Relaxed crystal structures

Li2NiCoO4 (Imma), relaxed in r2SCAN+U:
{"group": "Imma", "cell": {"a": 5.643, "b": 5.606, "c": 8.224}, "sites": [["Li", "4a", 0, 0, 0], ["Li", "4c", 0.25, 0.25, 0.25], ["Ni", "4b", 0, 0, 0.5], ["Co", "4d", 0.25, 0.25, 0.75], ["O", "8h", 0, 0.0174, 0.7529], ["O", "8i", 0.2274, 0.25, 0.5176]]}

LiNi2O4 (R-3m), relaxed in r2SCAN+U:
{"group": "R-3m", "cell": {"a": 5.609, "c": 14.396}, "sites": [["Li", "6c", 0, 0, 0.3831], ["Ni", "3a", 0, 0, 0], ["Ni", "9d", 0.5, 0, 0.5], ["O", "6c", 0, 0, 0.2343], ["O", "18h", 0.1521, -0.1521, 0.0953]]}

LiNi3O4 (Immm), relaxed in r2SCAN+U:
{"group": "Immm", "cell": {"a": 5.855, "b": 5.823, "c": 8.274}, "sites": [["Ni", "2a", 0, 0, 0], ["Li", "2c", 0.5, 0.5, 0], ["Li", "2b", 0, 0.5, 0.5], ["Ni", "2d", 0.5, 0, 0.5], ["Ni", "8k", 0.25, 0.25, 0.25], ["O", "8n", 0.2277, 0.2644, 0], ["O", "4i", 0, 0, 0.2277], ["O", "4j", 0.5, 0, 0.2446]]}

LiNi3O6 (R3), relaxed in r2SCAN+U:
{"group": "R3", "cell": {"a": 4.81, "c": 13.362}, "sites": [["Ni", "3a", 0, 0, 0.352], ["Li", "3a", 0, 0, 0.6262], ["Ni", "3a", 0, 0, 0.1535], ["Ni", "3a", 0, 0, 0.8322], ["O", "9b", 0.3163, 0.0258, 0.2373], ["O", "9b", 0.6789, 0.9859, 0.7503]]}

LiNiO2 (C2/m), relaxed in r2SCAN+U:
{"group": "C2/m", "cell": {"a": 9.949, "b": 5.72, "c": 5.729, "beta": 124.89}, "sites": [["Li", "2a", 0, 0, 0], ["Li", "2c", 0, 0, 0.5], ["Li", "4e", 0.25, 0.25, 0], ["Ni", "2b", 0, 0.5, 0], ["Ni", "2d", 0, 0.5, 0.5], ["Ni", "4f", 0.25, 0.25, 0.5], ["O", "4i", 0.2683, 0, 0.7592], ["O", "4i", 0.2716, 0, 0.2893], ["O", "8j", 0.0012, 0.269, 0.7654]]}

Li2Ni3Co2O8 (P-1), relaxed in r2SCAN+U:
{"group": "P-1", "cell": {"a": 5.792, "b": 5.66, "c": 5.788, "alpha": 60.24, "beta": 60.12, "gamma": 60.74}, "sites": [["Ni", "1a", 0, 0, 0], ["Co", "1d", 0.5, 0, 0], ["Co", "1c", 0, 0.5, 0], ["Ni", "1e", 0.5, 0.5, 0], ["Ni", "1g", 0, 0.5, 0.5], ["Li", "1f", 0.5, 0, 0.5], ["Li", "1b", 0, 0, 0.5], ["O", "2i", 0.7769, 0.2466, 0.2135], ["O", "2i", 0.2286, 0.7742, 0.2228], ["O", "2i", 0.2144, 0.2474, 0.778], ["O", "2i", 0.2359, 0.2639, 0.2325]]}

Li2Ni3O6 (C2/m), relaxed in r2SCAN+U:
{"group": "C2/m", "cell": {"a": 4.871, "b": 8.534, "c": 5.062, "beta": 109.51}, "sites": [["Ni", "2b", 0, 0.5, 0], ["Ni", "4g", 0, 0.1649, 0], ["Li", "4h", 0, 0.6652, 0.5], ["O", "4i", 0.2248, 0, 0.2134], ["O", "8j", 0.2485, 0.3178, 0.2128]]}

Li3Ni2O5 (C2), relaxed in r2SCAN+U:
{"group": "C2", "cell": {"a": 4.91, "b": 14.093, "c": 4.946, "beta": 108.48}, "sites": [["Li", "2a", 0, 0, 0], ["Ni", "2a", 0, 0.1933, 0], ["Ni", "2a", 0, 0.399, 0], ["Ni", "2a", 0, 0.5957, 0], ["Ni", "2a", 0, 0.7985, 0], ["Li", "2b", 0, 0.0923, 0.5], ["Li", "2b", 0, 0.2975, 0.5], ["Li", "2b", 0, 0.5053, 0.5], ["Li", "2b", 0, 0.6874, 0.5], ["Li", "2b", 0, 0.9008, 0.5], ["O", "4c", 0.7155, -0.0032, 0.2215], ["O", "4c", 0.717, 0.1974, 0.2214], ["O", "4c", 0.7494, 0.3889, 0.2199], ["O", "4c", 0.7617, 0.5971, 0.233], ["O", "4c", 0.7488, 0.8055, 0.2179]]}
